Relaxed crystal structures

Nb3Ni2 (I4/mmm), relaxed in r2SCAN:
{"group": "I4/mmm", "cell": {"a": 3.199, "c": 14.758}, "sites": [["Nb", "2a", 0, 0, 0], ["Nb", "4e", 0, 0, 0.3831], ["Ni", "4e", 0, 0, 0.2049]]}

TbNiGe2 (Cmcm), relaxed in revTPSS:
{"group": "Cmcm", "cell": {"a": 4.061, "b": 16.433, "c": 4.138}, "sites": [["Tb", "4c", 0, 0.1086, 0.25], ["Ni", "4c", 0, 0.3204, 0.25], ["Ge", "4c", 0, 0.4588, 0.25], ["Ge", "4c", 0, 0.7488, 0.25]]}

TbNi4As2 (P42/mnm), relaxed in r2SCAN:
{"group": "P4_2/mnm", "cell": {"a": 7.218, "c": 3.733}, "sites": [["Tb", "2a", 0, 0, 0], ["Ni", "8i", 0.1534, 0.5875, 0], ["As", "4f", 0.2814, 0.2814, 0]]}
